Relaxed structures: Fm-3m NaI(100) on Pa-3 MgSe2(100)

2 cells of NaI(100) on 1 of MgSe2(100), with [010] along [010]; the film is strained by +0.9% and +0.9% in the plane and −0.1% along its normal. The learned potential PET-MAD placed the film on the substrate, for up to three pairs of terminations. DFT then relaxed up to 6 Å on each side of the interface, with the rest of the substrate held and the rest of the film rigid, and the same atoms of each slab alone.

The interface (12 I, 12 Mg, 12 Na and 24 Se atoms), relaxed in r2SCAN+rVV10:
60
Lattice="6.4411 0 0 0 6.4411 0 0 0 50.4" pbc="T T F"
Se 5.731 0.814 7.172
Se 3.928 4.031 7.168
Mg 3.337 0.027 8.099
Mg 6.322 3.251 8.099
Se 2.534 2.607 8.49
Se 0.686 5.831 8.492
Se 5.732 2.509 10.523
Se 3.929 5.727 10.524
Mg 3.185 3.2 11.115
Mg 0.034 6.424 11.119
Se 2.534 0.686 11.843
Se 0.686 3.907 11.843
Se 5.755 0.686 13.692
Se 3.907 3.907 13.692
Mg 3.22 0 14.378
Mg 0 3.22 14.378
Se 2.534 2.534 15.064
Se 0.686 5.755 15.064
Se 5.755 2.534 16.912
Se 3.907 5.755 16.912
Mg 0 0 17.598
Mg 3.22 3.22 17.598
Se 2.534 0.686 18.285
Se 0.686 3.907 18.285
Se 5.753 0.697 20.114
Se 3.905 3.917 20.114
Mg 6.423 3.22 20.819
Mg 3.235 6.439 20.82
Se 2.53 2.54 21.473
Se 0.686 5.761 21.474
Se 5.72 2.572 23.397
Se 3.936 5.792 23.399
Mg 0.058 0.043 23.956
Mg 3.156 3.263 23.955
Se 2.529 0.765 24.682
Se 0.686 3.984 24.682
I 6.31 0.566 27.28
I 3.331 3.787 27.285
Na 3.171 0.526 27.443
Na 0.028 3.746 27.44
Na 6.399 0.543 30.476
I 0.01 3.765 30.55
Na 3.232 3.763 30.478
I 3.18 0.544 30.551
Na 3.202 0.542 33.71
I 6.422 0.542 33.71
I 3.202 3.763 33.71
Na 6.422 3.763 33.71
I 3.202 0.542 36.895
Na 6.422 0.542 36.895
Na 3.202 3.763 36.895
I 6.422 3.763 36.895
I 6.427 0.545 40.043
I 3.206 3.765 40.043
Na 3.217 0.55 40.106
Na 6.437 3.771 40.106
Na 6.432 0.547 43.137
Na 3.211 3.767 43.137
I 3.211 0.545 43.305
I 6.431 3.765 43.305

The strained slab of Fm-3m NaI(100) alone (12 I and 12 Na atoms), relaxed in r2SCAN+rVV10:
24
Lattice="6.4411 0 0 0 6.4411 0 0 0 30.24" pbc="T T F"
I 6.423 0.541 7.118
I 3.203 3.762 7.118
Na 3.203 0.541 7.286
Na 6.423 3.762 7.286
Na 6.42 0.541 10.318
Na 3.199 3.761 10.318
I 3.199 0.542 10.38
I 6.42 3.762 10.38
Na 3.195 0.539 13.527
I 6.416 0.539 13.527
I 3.195 3.76 13.527
Na 6.416 3.76 13.527
I 3.195 0.539 16.713
Na 6.416 0.539 16.713
Na 3.195 3.76 16.713
I 6.416 3.76 16.713
Na 3.21 0.547 19.924
I 6.42 0.542 19.861
I 3.2 3.763 19.861
Na 6.431 3.768 19.924
Na 6.425 0.544 22.954
Na 3.205 3.765 22.954
I 3.204 0.542 23.122
I 6.425 3.763 23.122
